Relaxed point defects in NaGeSiN3 (Cm)

Each is one defect in a periodic cell, named by the atoms that it adds and removes. Nearby atoms may have rearranged, and its site needn't be the most stable one. Unless it was free, the lattice is the bulk crystal's, which may come from another functional.

N in place of one Na atom (Ge12N37Na11Si12, charge -2), loosely relaxed in r2SCAN:
72
Lattice="0 -9.6572 0 8.4464 -4.8286 0.0087 -0.0419 0 9.9968" pbc="T T T"
N 0.569 -9.659 0.097
N 3.95 -9.66 0.11
N 6.497 -4.832 0.196
N 1.104 -4.832 0.267
N 4.976 -12.244 0.522
N 7.761 -11.847 0.518
N 7.762 -7.477 0.518
N 2.194 -7.389 0.543
N 4.98 -7.08 0.527
N 2.193 -2.273 0.543
Na 7.641 -4.827 2.249
Ge 7.583 -11.307 2.312
Ge 1.976 -8.014 2.297
Ge 7.583 -8.015 2.312
Ge 4.791 -6.469 2.301
Ge 4.788 -3.193 2.298
Ge 1.975 -1.647 2.296
Na 4.61 -9.657 2.42
Na 1.838 -4.829 2.475
N 6.883 -9.661 2.582
N 4.091 -4.831 2.564
N 1.424 -9.659 2.761
N 6.444 -12.55 3.118
N 3.626 -11.657 3.111
N 3.628 -7.663 3.113
N 0.774 -6.828 3.11
N 6.444 -6.773 3.12
N 0.776 -2.836 3.108
Si 6.535 -12.874 4.832
Si 3.69 -11.305 4.817
Si 3.69 -8.018 4.818
Si 0.887 -6.463 4.812
Si 6.536 -6.449 4.835
Si 0.888 -3.204 4.809
Na 0.942 -9.671 5.003
Na 6.458 -9.667 4.997
Na 3.639 -4.836 4.979
N 3.969 -9.661 5.111
N 1.125 -4.833 5.085
N 6.852 -4.833 5.182
N 4.998 -12.306 5.501
N 7.798 -11.841 5.524
N 7.798 -7.483 5.524
N 2.206 -7.378 5.477
N 4.998 -7.016 5.504
N 2.208 -2.292 5.476
Ge 7.563 -11.277 7.33
Ge 1.839 -8.081 7.298
Ge 7.562 -8.046 7.33
Ge 4.753 -6.487 7.307
Na 1.865 -4.831 7.341
Ge 4.749 -3.173 7.305
Ge 1.828 -1.585 7.292
Na 4.505 -9.656 7.432
Na 7.603 -4.831 7.432
N 6.771 -9.662 7.512
N 4.089 -4.83 7.52
N 6.42 -12.544 8.115
N 3.544 -11.677 8.121
N 3.551 -7.638 8.125
N 6.42 -6.782 8.12
N 0.758 -6.662 8.13
N 0.76 -3.007 8.129
N 0.849 -9.659 9.003
Si 6.431 -12.861 9.832
Si 3.621 -11.292 9.812
Si 3.623 -8.029 9.814
Si 6.433 -6.462 9.835
Si 0.825 -6.437 9.844
Si 0.825 -3.227 9.842
Na 6.407 -9.66 9.976
Na 3.637 -4.839 9.973

N in place of one Na atom (Ge12N37Na11Si12, charge -4), loosely relaxed in r2SCAN:
72
Lattice="0 -9.6572 0 8.4464 -4.8286 0.0087 -0.0419 0 9.9968" pbc="T T T"
N 4.017 -9.658 0.08
N 1.053 -4.828 0.103
N 6.584 -4.831 0.087
N 4.982 -12.251 0.522
N 7.766 -11.847 0.505
N 7.762 -7.472 0.502
N 2.233 -7.311 0.542
N 4.982 -7.065 0.52
N 2.231 -2.346 0.542
N 1.089 -9.653 1.463
Ge 7.59 -11.345 2.314
Ge 1.889 -8.264 2.309
Ge 7.587 -7.975 2.311
Ge 4.716 -6.489 2.3
Na 7.464 -4.833 2.277
Ge 4.719 -3.162 2.306
Ge 1.885 -1.39 2.305
Na 4.669 -9.651 2.366
Na 1.785 -4.825 2.392
N 4.056 -4.826 2.52
N 6.95 -9.66 2.559
N 3.569 -11.608 3.045
N 3.571 -7.7 3.047
N 6.396 -12.539 3.111
N 0.767 -6.906 3.125
N 6.387 -6.787 3.109
N 0.762 -2.749 3.122
N 2.245 -9.657 3.898
Si 3.378 -10.948 4.666
Si 3.42 -8.318 4.686
Si 6.407 -12.869 4.836
Si 0.84 -6.481 4.809
Si 6.405 -6.455 4.831
Si 0.835 -3.172 4.805
Na 3.607 -4.821 4.943
Na 6.518 -9.669 4.992
N 1.071 -4.826 5.065
Na 0.535 -9.64 5.221
N 6.734 -4.835 5.165
N 4.89 -12.345 5.45
N 4.261 -9.651 5.376
N 4.877 -6.972 5.443
N 7.735 -11.851 5.507
N 7.724 -7.477 5.503
N 2.125 -7.399 5.556
N 2.118 -2.249 5.552
Ge 4.702 -6.485 7.223
Ge 4.706 -3.172 7.222
Ge 7.546 -11.326 7.31
Ge 1.931 -8.013 7.316
Ge 7.545 -7.994 7.307
Ge 1.93 -1.643 7.314
Na 1.767 -4.826 7.409
N 1.241 -9.656 7.457
Na 4.668 -9.658 7.582
N 6.934 -9.66 7.598
N 4.04 -4.829 7.576
Na 7.449 -4.829 7.666
N 6.346 -12.488 8.117
N 3.56 -11.652 8.123
N 3.563 -7.669 8.121
N 0.737 -6.827 8.121
N 6.341 -6.833 8.113
N 0.736 -2.831 8.119
Si 6.43 -12.853 9.824
Si 3.607 -11.296 9.839
Si 3.607 -8.021 9.838
Si 0.848 -6.484 9.838
Si 6.428 -6.465 9.821
Si 0.847 -3.173 9.836
Na 6.515 -9.661 9.996
Na 3.602 -4.827 9.985

N in place of one Na atom (Ge12N37Na11Si12, charge +1, atomic moments summing to 0.7 μB), loosely relaxed in r2SCAN:
72
Lattice="0 -9.6572 0 8.4464 -4.8286 0.0087 -0.0419 0 9.9968" pbc="T T T"
Na 6.495 -9.672 0.016
Na 3.678 -4.844 0.026
N 3.91 -9.662 0.113
N 1.12 -4.832 0.113
N 6.659 -4.832 0.13
N 4.981 -12.258 0.56
N 7.765 -11.843 0.559
N 7.762 -7.479 0.558
N 2.188 -7.379 0.576
N 4.979 -7.063 0.563
N 2.189 -2.285 0.576
Ge 1.933 -8.02 2.32
Ge 4.752 -6.469 2.344
Na 7.56 -4.831 2.263
Ge 4.753 -3.195 2.342
Ge 1.932 -1.643 2.319
Ge 7.546 -11.311 2.354
Na 4.608 -9.657 2.417
Ge 7.547 -8.01 2.353
Na 1.804 -4.828 2.411
N 6.865 -9.66 2.612
N 4.053 -4.831 2.578
N 1.321 -9.66 2.691
N 0.757 -6.807 3.138
N 0.758 -2.858 3.14
N 6.41 -12.559 3.153
N 3.581 -11.644 3.152
N 3.582 -7.678 3.154
N 6.407 -6.765 3.155
Si 3.692 -11.277 4.837
Si 3.691 -8.046 4.838
Si 0.823 -6.437 4.822
Si 0.823 -3.228 4.824
Si 6.491 -12.887 4.859
Na 0.811 -9.661 4.932
Si 6.491 -6.435 4.86
Na 6.428 -9.66 4.999
Na 3.626 -4.835 4.983
N 3.951 -9.661 5.21
N 1.159 -4.833 5.191
N 6.818 -4.832 5.275
N 4.939 -12.328 5.531
N 7.75 -11.824 5.533
N 2.105 -7.505 5.507
N 7.749 -7.497 5.533
N 4.94 -6.995 5.533
N 2.107 -2.161 5.507
Ge 7.508 -11.299 7.321
Ge 7.507 -8.024 7.322
Ge 1.983 -7.737 7.307
Ge 4.766 -6.445 7.327
Ge 4.766 -3.218 7.325
Ge 1.981 -1.924 7.307
Na 4.597 -9.657 7.506
Na 1.731 -4.829 7.543
N 6.846 -9.661 7.602
N 4.011 -4.832 7.571
Na 7.468 -4.832 7.622
N 1.48 -9.66 7.896
N 6.379 -12.511 8.151
N 3.574 -11.677 8.158
N 3.574 -7.643 8.161
N 0.689 -6.83 8.166
N 6.376 -6.816 8.153
N 0.69 -2.834 8.168
N 1.363 -9.657 9.091
Si 6.452 -12.857 9.867
Si 3.628 -11.308 9.883
Si 3.628 -8.014 9.885
Si 0.808 -6.468 9.891
Si 6.45 -6.466 9.868
Si 0.808 -3.195 9.892

N in place of one Na atom (Ge12N37Na11Si12, charge -1, atomic moments summing to 0.7 μB), loosely relaxed in r2SCAN:
72
Lattice="0 -9.6572 0 8.4464 -4.8286 0.0087 -0.0419 0 9.9968" pbc="T T T"
N 3.948 -9.659 0.118
N 1.119 -4.831 0.119
N 0.492 -9.658 0.193
N 6.484 -4.833 0.192
N 4.973 -12.241 0.522
N 7.771 -11.855 0.511
N 7.77 -7.468 0.512
N 2.193 -7.393 0.549
N 4.977 -7.083 0.529
N 2.194 -2.268 0.549
Ge 7.583 -11.313 2.31
Ge 1.976 -8.015 2.305
Ge 7.584 -8.01 2.31
Ge 4.784 -6.468 2.302
Na 7.613 -4.829 2.281
Ge 4.784 -3.195 2.298
Ge 1.974 -1.648 2.306
Na 4.618 -9.657 2.42
Na 1.829 -4.831 2.393
N 6.895 -9.661 2.565
N 4.08 -4.831 2.556
N 1.417 -9.66 2.759
N 6.44 -12.549 3.116
N 3.623 -11.659 3.116
N 3.625 -7.663 3.12
N 0.781 -6.816 3.11
N 6.438 -6.776 3.118
N 0.783 -2.852 3.11
Si 6.525 -12.878 4.827
Si 3.704 -11.292 4.812
Si 3.703 -8.031 4.814
Si 0.883 -6.458 4.813
Si 6.525 -6.446 4.829
Si 0.884 -3.209 4.813
Na 0.889 -9.66 4.963
Na 6.489 -9.667 4.985
Na 3.633 -4.834 4.965
N 4.005 -9.662 5.129
N 1.153 -4.834 5.124
N 6.852 -4.833 5.187
N 4.984 -12.32 5.498
N 7.791 -11.839 5.512
N 7.79 -7.485 5.512
N 2.18 -7.443 5.478
N 4.983 -7.002 5.502
N 2.184 -2.228 5.478
Ge 7.568 -11.308 7.317
Ge 1.916 -8.105 7.267
Ge 7.567 -8.016 7.317
Ge 4.741 -6.476 7.301
Ge 4.741 -3.183 7.298
Ge 1.91 -1.557 7.261
Na 4.601 -9.653 7.444
Na 1.811 -4.829 7.437
N 4.057 -4.829 7.533
Na 7.56 -4.834 7.454
N 6.864 -9.662 7.551
N 6.402 -12.54 8.114
N 3.558 -11.649 8.117
N 3.56 -7.664 8.123
N 0.764 -6.808 8.11
N 6.399 -6.79 8.118
N 0.765 -2.857 8.111
N 0.779 -9.662 9.113
Si 6.422 -12.858 9.833
Si 3.624 -11.285 9.823
Si 3.625 -8.034 9.827
Si 0.832 -6.468 9.823
Si 6.422 -6.466 9.835
Si 0.832 -3.195 9.824
Na 6.427 -9.664 9.989
Na 3.656 -4.834 9.979

N in place of one Na atom (Ge12N37Na11Si12, charge -3, atomic moments summing to 0.6 μB), loosely relaxed in r2SCAN:
72
Lattice="0 -9.6572 0 8.4464 -4.8286 0.0087 -0.0419 0 9.9968" pbc="T T T"
N 3.976 -9.66 0.147
N 1.076 -4.831 0.242
N 6.429 -4.833 0.156
N 4.981 -12.228 0.537
N 7.756 -11.853 0.527
N 7.757 -7.468 0.526
N 4.982 -7.094 0.538
N 2.211 -7.362 0.56
N 2.21 -2.298 0.56
Na 7.72 -4.827 2.075
Ge 7.576 -11.312 2.317
Ge 1.972 -8.018 2.295
Ge 7.577 -8.008 2.316
Ge 4.79 -6.47 2.301
Ge 4.787 -3.193 2.301
Ge 1.971 -1.643 2.296
Na 4.605 -9.659 2.435
Na 1.839 -4.83 2.438
N 6.882 -9.66 2.592
N 4.085 -4.832 2.568
N 1.438 -9.659 2.796
N 6.447 -12.566 3.124
N 3.625 -11.659 3.112
N 3.628 -7.664 3.11
N 0.773 -6.821 3.107
N 6.446 -6.757 3.125
N 0.775 -2.845 3.106
Si 6.525 -12.88 4.844
Si 3.677 -11.303 4.821
Si 3.678 -8.022 4.819
Si 0.897 -6.467 4.816
Si 6.525 -6.447 4.845
Si 0.897 -3.2 4.815
Na 0.892 -9.657 5.012
Na 6.484 -9.67 5.004
Na 3.624 -4.841 4.994
N 3.999 -9.663 5.103
N 1.115 -4.833 5.093
N 6.819 -4.834 5.208
N 4.986 -12.307 5.508
N 7.791 -11.838 5.518
N 7.79 -7.49 5.516
N 2.205 -7.38 5.464
N 4.987 -7.02 5.509
N 2.205 -2.287 5.466
Ge 7.578 -11.29 7.334
Ge 1.801 -8.202 7.333
Ge 7.579 -8.032 7.333
Ge 4.73 -6.501 7.316
Ge 4.732 -3.167 7.315
Ge 1.804 -1.464 7.332
Na 4.528 -9.658 7.437
Na 1.849 -4.827 7.362
N 6.807 -9.661 7.519
N 4.078 -4.833 7.515
Na 7.527 -4.829 7.497
N 6.4 -12.515 8.125
N 3.539 -11.668 8.133
N 3.539 -7.658 8.133
N 6.399 -6.81 8.126
N 0.769 -6.703 8.138
N 0.771 -2.961 8.136
N 0.973 -9.658 8.849
Si 6.423 -12.862 9.834
Si 3.622 -11.282 9.822
Si 3.622 -8.039 9.822
Si 0.821 -6.45 9.846
Si 6.423 -6.46 9.835
Si 0.822 -3.212 9.845
Na 6.416 -9.66 9.99
N 0.647 -9.648 9.978
Na 3.655 -4.832 9.97

N in place of one Si atom (Ge12N37Na12Si11, charge +1), loosely relaxed in r2SCAN:
72
Lattice="0 -9.6572 0 8.4464 -4.8286 0.0087 -0.0419 0 9.9968" pbc="T T T"
N 1.209 -4.843 0.139
N 4 -9.665 0.152
N 6.786 -4.831 0.201
N 4.954 -12.343 0.535
N 7.78 -11.813 0.502
N 2.138 -7.518 0.538
N 2.159 -2.175 0.533
N 7.804 -7.493 0.591
N 4.951 -7.05 0.67
Ge 7.535 -11.286 2.295
Ge 1.812 -8.073 2.288
Ge 4.753 -3.223 2.334
Ge 1.912 -1.666 2.317
Na 4.657 -9.652 2.38
Ge 7.581 -8.018 2.381
Na 1.833 -4.833 2.432
Ge 4.752 -6.531 2.497
Na 7.378 -4.838 2.51
N 1.178 -9.71 2.608
N 6.883 -9.653 2.643
N 4.068 -4.873 2.679
N 6.386 -12.488 3.126
N 3.589 -11.613 3.116
N 0.74 -6.796 3.084
N 6.408 -6.837 3.227
N 0.793 -2.883 3.165
N 3.418 -7.884 3.315
N 3.115 -8.346 4.628
Si 6.521 -12.794 4.832
Si 3.637 -11.308 4.796
Si 0.856 -6.417 4.757
Si 6.517 -6.421 4.947
Si 0.908 -3.221 4.867
Na 0.716 -9.772 5.031
Na 6.379 -9.439 5.017
N 3.562 -9.468 5.08
Na 3.734 -4.977 5.058
N 6.788 -4.754 5.148
N 1.263 -4.852 5.156
N 2.196 -7.613 5.369
N 5.006 -12.086 5.539
N 7.833 -11.81 5.513
N 2.174 -2.169 5.543
N 7.872 -7.42 5.578
N 5.122 -7.038 5.647
Ge 7.584 -11.289 7.316
Ge 1.981 -8.052 7.34
Ge 4.806 -6.464 7.32
Ge 4.76 -3.136 7.322
Na 4.63 -9.574 7.429
Ge 7.56 -7.98 7.358
Ge 1.932 -1.657 7.353
N 1.236 -9.663 7.539
N 6.894 -9.647 7.538
Na 1.842 -4.811 7.5
Na 7.397 -4.839 7.498
N 4.108 -4.791 7.561
N 6.404 -12.484 8.14
N 3.587 -11.596 8.136
N 0.796 -6.819 8.093
N 3.578 -7.624 8.177
N 0.764 -2.845 8.168
N 6.385 -6.846 8.26
Si 6.465 -12.868 9.846
Si 0.849 -6.459 9.819
Si 3.66 -11.287 9.85
Na 6.456 -9.631 9.947
Si 3.658 -8.04 9.875
Si 6.466 -6.471 9.941
Si 0.848 -3.215 9.865
Na 0.771 -9.713 9.965
Na 3.683 -4.879 9.989

N in place of one Si atom (Ge12N37Na12Si11, charge -1), loosely relaxed in r2SCAN:
72
Lattice="0 -9.6572 0 8.4464 -4.8286 0.0087 -0.0419 0 9.9968" pbc="T T T"
Na 0.862 -9.62 0.002
Na 3.637 -4.894 0.049
N 3.994 -9.643 0.115
N 1.156 -4.817 0.188
N 6.821 -4.788 0.204
N 4.939 -12.321 0.517
N 7.738 -11.777 0.54
N 2.111 -7.474 0.525
N 4.984 -6.993 0.54
N 2.154 -2.161 0.509
N 7.801 -7.448 0.563
Ge 7.546 -11.275 2.339
Ge 4.754 -3.264 2.294
Ge 1.912 -1.635 2.301
Na 4.654 -9.755 2.357
Ge 1.966 -7.998 2.367
Ge 7.571 -7.97 2.358
Ge 4.756 -6.566 2.39
Na 1.793 -4.843 2.49
Na 7.461 -4.779 2.505
N 1.26 -9.655 2.571
N 6.883 -9.619 2.598
N 4.062 -4.89 2.59
N 3.644 -7.86 3.01
N 6.347 -12.467 3.132
N 0.722 -6.816 3.149
N 0.782 -2.842 3.139
N 3.56 -2.056 3.11
N 6.436 -6.763 3.181
Si 6.505 -12.828 4.832
Si 3.631 -11.639 4.795
Si 0.848 -3.191 4.843
N 3.789 -8.705 4.945
Si 0.758 -6.435 4.87
Si 6.566 -6.354 4.904
Na 3.487 -5.415 4.949
Na 0.917 -9.578 4.99
Na 6.513 -9.435 4.992
N 3.941 -9.86 5.087
N 1.113 -4.801 5.133
N 6.997 -4.731 5.11
N 4.915 -12.441 5.527
N 7.58 -11.627 5.495
N 2.127 -2.175 5.542
N 1.883 -7.439 5.59
N 7.844 -7.402 5.566
N 5.17 -6.867 5.651
Ge 7.496 -11.246 7.334
Ge 1.897 -7.937 7.306
Ge 7.543 -7.948 7.345
Ge 4.78 -6.458 7.348
Na 1.782 -4.861 7.433
Ge 4.712 -3.229 7.363
Ge 1.911 -1.633 7.363
Na 4.574 -9.582 7.522
Na 7.463 -4.783 7.457
N 1.292 -9.637 7.612
N 6.828 -9.589 7.591
N 4.032 -4.837 7.696
N 6.354 -12.485 8.146
N 3.576 -11.613 8.116
N 0.762 -2.863 8.148
N 3.547 -7.628 8.155
N 0.67 -6.799 8.17
N 6.422 -6.757 8.212
Si 3.65 -11.266 9.829
Si 6.458 -12.837 9.855
Si 3.634 -7.999 9.857
Si 0.802 -6.438 9.856
Si 6.477 -6.417 9.894
Si 0.833 -3.198 9.856
Na 6.45 -9.571 10

N in place of one Si atom (Ge12N37Na12Si11, charge -3, atomic moments summing to 1.3 μB), loosely relaxed in r2SCAN:
72
Lattice="0 -9.6572 0 8.4464 -4.8286 0.0087 -0.0419 0 9.9968" pbc="T T T"
Na 0.854 -9.587 0.013
Na 6.431 -9.561 0.056
Na 3.596 -4.853 0.097
N 3.971 -9.613 0.169
N 1.133 -4.796 0.201
N 6.815 -4.767 0.215
N 4.951 -12.268 0.519
N 7.738 -11.774 0.512
N 2.109 -7.444 0.476
N 7.806 -7.403 0.545
N 4.986 -6.97 0.497
N 2.166 -2.162 0.521
Ge 7.53 -11.264 2.308
Ge 1.986 -7.944 2.334
Ge 7.558 -7.926 2.333
Ge 4.729 -6.515 2.336
Ge 4.729 -3.186 2.306
Ge 1.933 -1.603 2.312
N 1.271 -9.615 2.477
N 6.895 -9.591 2.49
Na 1.755 -4.828 2.506
N 4.054 -4.823 2.509
Na 7.472 -4.743 2.543
Na 4.606 -9.584 2.674
N 6.33 -12.428 3.133
N 3.563 -7.635 3.071
N 0.674 -6.837 3.144
N 0.763 -2.795 3.146
N 3.545 -11.677 3.158
N 6.413 -6.732 3.152
Na 3.357 -5.729 4.716
Si 6.481 -12.847 4.83
Si 0.81 -3.199 4.846
Si 3.588 -11.601 4.88
Na 1.15 -9.551 4.918
Na 6.867 -9.515 4.899
Si 0.713 -6.485 4.871
Si 6.544 -6.324 4.887
N 4.742 -9.432 5.033
N 7.104 -4.724 5.023
N 0.982 -4.829 5.06
N 3.598 -9.947 5.333
N 7.557 -11.67 5.526
N 4.887 -2.884 5.519
N 1.894 -7.402 5.582
N 7.792 -7.412 5.56
N 5.117 -6.69 5.633
N 2.091 -2.344 5.61
Ge 1.915 -7.949 7.269
Ge 4.761 -6.399 7.334
Na 1.803 -4.83 7.323
Ge 1.919 -1.609 7.345
Ge 7.501 -11.242 7.351
Na 4.627 -9.564 7.398
Ge 7.537 -7.938 7.353
Na 7.472 -4.772 7.373
Ge 4.69 -3.227 7.364
N 1.265 -9.626 7.651
N 6.884 -9.585 7.7
N 4.022 -4.81 7.838
N 6.354 -12.493 8.136
N 3.581 -11.582 8.128
N 3.566 -7.638 8.126
N 0.692 -6.775 8.151
N 6.425 -6.721 8.189
N 0.765 -2.843 8.151
Si 6.446 -12.824 9.845
Si 3.651 -11.233 9.835
Si 3.633 -7.98 9.829
Si 0.801 -6.415 9.832
Si 0.832 -3.177 9.849
Si 6.475 -6.387 9.869

N in place of one Si atom (Ge12N37Na12Si11, charge -5), loosely relaxed in r2SCAN:
72
Lattice="0 -9.6572 0 8.4464 -4.8286 0.0087 -0.0419 0 9.9968" pbc="T T T"
Na 6.464 -9.542 0.026
Na 3.597 -4.867 0.045
Na 0.84 -9.567 0.103
N 3.996 -9.62 0.153
N 1.133 -4.772 0.226
N 6.803 -4.758 0.225
N 4.985 -12.264 0.503
N 7.758 -11.761 0.491
N 2.145 -7.402 0.482
N 7.836 -7.396 0.523
N 5.031 -6.997 0.489
N 2.199 -2.163 0.517
Ge 7.524 -11.255 2.286
Ge 2.007 -7.91 2.323
Ge 7.578 -7.942 2.309
Ge 4.759 -6.528 2.311
Ge 4.753 -3.209 2.265
Ge 1.973 -1.613 2.295
N 1.328 -9.606 2.461
N 6.847 -9.588 2.518
Na 1.774 -4.809 2.521
N 4.073 -4.847 2.464
Na 7.51 -4.756 2.515
Na 4.54 -9.615 2.784
N 6.353 -12.457 3.104
N 3.591 -7.631 3.076
N 0.664 -6.832 3.116
N 6.438 -6.738 3.134
N 0.766 -2.765 3.109
N 3.581 -2.06 3.114
Na 3.402 -5.709 4.736
Si 6.499 -12.866 4.807
Na 1.121 -9.467 4.805
Si 0.667 -6.42 4.844
Si 0.849 -3.173 4.813
Si 3.685 -11.618 4.861
Si 6.596 -6.334 4.872
N 0.966 -4.794 4.957
N 7.16 -4.736 4.981
Na 6.27 -9.325 5.063
N 4.08 -10.069 5.353
N 4.891 -3.087 5.444
N 7.504 -11.618 5.485
N 7.839 -7.394 5.541
N 2.177 -2.416 5.541
N 1.854 -7.26 5.585
N 5.18 -6.793 5.613
N 2.936 -9.692 6.208
Ge 2.094 -8.198 7.098
Na 1.884 -4.838 7.189
Ge 2.041 -1.354 7.218
Ge 7.578 -11.216 7.34
Ge 4.809 -6.44 7.322
Na 7.441 -4.749 7.341
Ge 4.714 -3.226 7.332
Ge 7.651 -7.915 7.351
Na 4.692 -9.609 7.534
N 6.918 -9.547 7.64
N 4.107 -4.836 7.809
N 1.095 -9.57 7.916
N 6.386 -12.466 8.109
N 3.602 -11.652 8.15
N 3.607 -7.608 8.142
N 0.755 -6.711 8.112
N 0.867 -2.819 8.103
N 6.484 -6.713 8.174
Si 6.47 -12.812 9.812
Si 3.671 -11.248 9.809
Si 3.648 -7.98 9.81
Si 0.828 -6.388 9.773
Si 6.506 -6.38 9.849
Si 0.879 -3.157 9.791

N in place of one Si atom (Ge12N37Na12Si11, charge +2, atomic moments summing to 0.7 μB), loosely relaxed in r2SCAN:
72
Lattice="0 -9.6572 0 8.4464 -4.8286 0.0087 -0.0419 0 9.9968" pbc="T T T"
Na 3.712 -4.872 0.01
N 4.007 -9.674 0.137
N 1.203 -4.848 0.13
N 6.787 -4.84 0.176
N 4.956 -12.351 0.541
N 7.783 -11.829 0.502
N 2.144 -7.526 0.534
N 2.156 -2.18 0.541
N 7.8 -7.503 0.585
N 4.95 -7.054 0.662
Ge 7.542 -11.296 2.29
Ge 1.815 -8.075 2.287
Ge 4.748 -3.221 2.338
Ge 1.91 -1.664 2.323
Na 4.664 -9.658 2.364
Ge 7.583 -8.036 2.368
Na 1.828 -4.831 2.411
Ge 4.749 -6.524 2.483
Na 7.387 -4.842 2.456
N 1.181 -9.707 2.631
N 6.886 -9.666 2.643
N 4.064 -4.873 2.683
N 6.392 -12.503 3.127
N 3.589 -11.606 3.123
N 0.749 -6.794 3.082
N 6.408 -6.848 3.22
N 0.786 -2.883 3.165
N 3.431 -7.889 3.316
N 3.135 -8.336 4.624
Si 6.504 -12.776 4.83
Si 3.634 -11.29 4.799
Si 0.858 -6.421 4.752
Si 6.58 -6.411 4.901
Si 0.899 -3.222 4.86
Na 0.728 -9.738 5.043
Na 6.464 -9.571 5.003
Na 3.662 -4.891 5.045
N 3.632 -9.437 5.102
N 1.224 -4.852 5.171
N 6.747 -4.755 5.188
N 2.22 -7.605 5.365
N 5.004 -12.084 5.545
N 7.846 -11.854 5.515
N 2.164 -2.164 5.538
N 7.84 -7.434 5.581
N 5.076 -6.792 5.62
Ge 7.592 -11.302 7.316
Ge 1.976 -8.055 7.335
Ge 4.762 -3.12 7.33
Ge 7.57 -7.999 7.375
Ge 4.788 -6.43 7.403
Ge 1.93 -1.66 7.353
N 1.239 -9.665 7.525
N 6.881 -9.658 7.495
Na 4.616 -9.624 7.493
Na 1.82 -4.807 7.515
Na 7.409 -4.841 7.531
N 4.084 -4.774 7.55
N 6.403 -12.484 8.14
N 3.572 -11.619 8.148
N 0.799 -6.823 8.095
N 3.583 -7.639 8.163
N 6.38 -6.86 8.25
N 0.759 -2.837 8.17
Si 6.464 -12.874 9.846
Si 0.851 -6.466 9.823
Si 3.657 -11.299 9.86
Na 6.47 -9.653 9.944
Si 3.661 -8.051 9.875
Si 6.466 -6.48 9.941
Si 0.849 -3.218 9.867
Na 0.783 -9.713 9.96

N in place of one Si atom (Ge12N37Na12Si11, charge -2, atomic moments summing to 0.7 μB), loosely relaxed in r2SCAN:
72
Lattice="0 -9.6572 0 8.4464 -4.8286 0.0087 -0.0419 0 9.9968" pbc="T T T"
Na 0.864 -9.577 0.021
Na 3.632 -4.886 0.043
N 4.004 -9.619 0.132
Na 6.512 -9.555 0.05
N 1.155 -4.794 0.185
N 6.829 -4.764 0.186
N 4.951 -12.29 0.49
N 7.735 -11.759 0.519
N 2.104 -7.45 0.501
N 7.818 -7.419 0.539
N 5.008 -6.973 0.502
N 2.161 -2.139 0.488
Ge 7.542 -11.253 2.322
Ge 7.575 -7.941 2.336
Ge 4.751 -6.549 2.341
Ge 4.758 -3.236 2.262
Ge 1.919 -1.61 2.282
Ge 2.006 -7.945 2.364
Na 4.605 -9.654 2.496
N 1.288 -9.617 2.533
N 4.085 -4.862 2.52
Na 1.806 -4.82 2.492
Na 7.474 -4.754 2.501
N 6.881 -9.591 2.551
N 6.344 -12.445 3.109
N 3.618 -7.715 3.065
N 0.702 -6.802 3.141
N 0.783 -2.813 3.123
N 3.547 -2.07 3.078
N 6.442 -6.735 3.154
Si 6.499 -12.83 4.808
Si 3.645 -11.674 4.766
Na 3.406 -5.806 4.75
Si 0.862 -3.177 4.829
Na 0.991 -9.56 4.944
Si 0.717 -6.428 4.866
Si 6.56 -6.341 4.89
N 4.185 -9.96 4.996
Na 6.458 -9.34 4.962
N 1.11 -4.793 5.091
N 7.04 -4.723 5.072
N 7.536 -11.595 5.478
N 7.854 -7.393 5.541
N 4.906 -2.859 5.505
N 2.135 -2.165 5.528
N 1.839 -7.429 5.583
N 5.185 -6.886 5.641
N 3.597 -9.274 5.775
Ge 7.513 -11.224 7.32
Ge 1.902 -7.938 7.29
Ge 7.566 -7.926 7.326
Ge 4.784 -6.453 7.319
Ge 1.92 -1.588 7.344
Na 1.821 -4.858 7.362
Na 7.455 -4.767 7.424
Ge 4.709 -3.235 7.35
N 6.882 -9.567 7.629
N 1.255 -9.617 7.668
Na 4.677 -9.556 7.725
N 4.057 -4.837 7.742
N 6.359 -12.462 8.115
N 3.588 -11.59 8.097
N 0.793 -2.855 8.12
N 3.541 -7.6 8.166
N 0.681 -6.775 8.156
N 6.44 -6.739 8.186
Si 6.46 -12.816 9.823
Si 3.654 -11.242 9.816
Si 0.804 -6.415 9.838
Si 0.845 -3.178 9.829
Si 3.633 -7.968 9.859
Si 6.492 -6.394 9.862
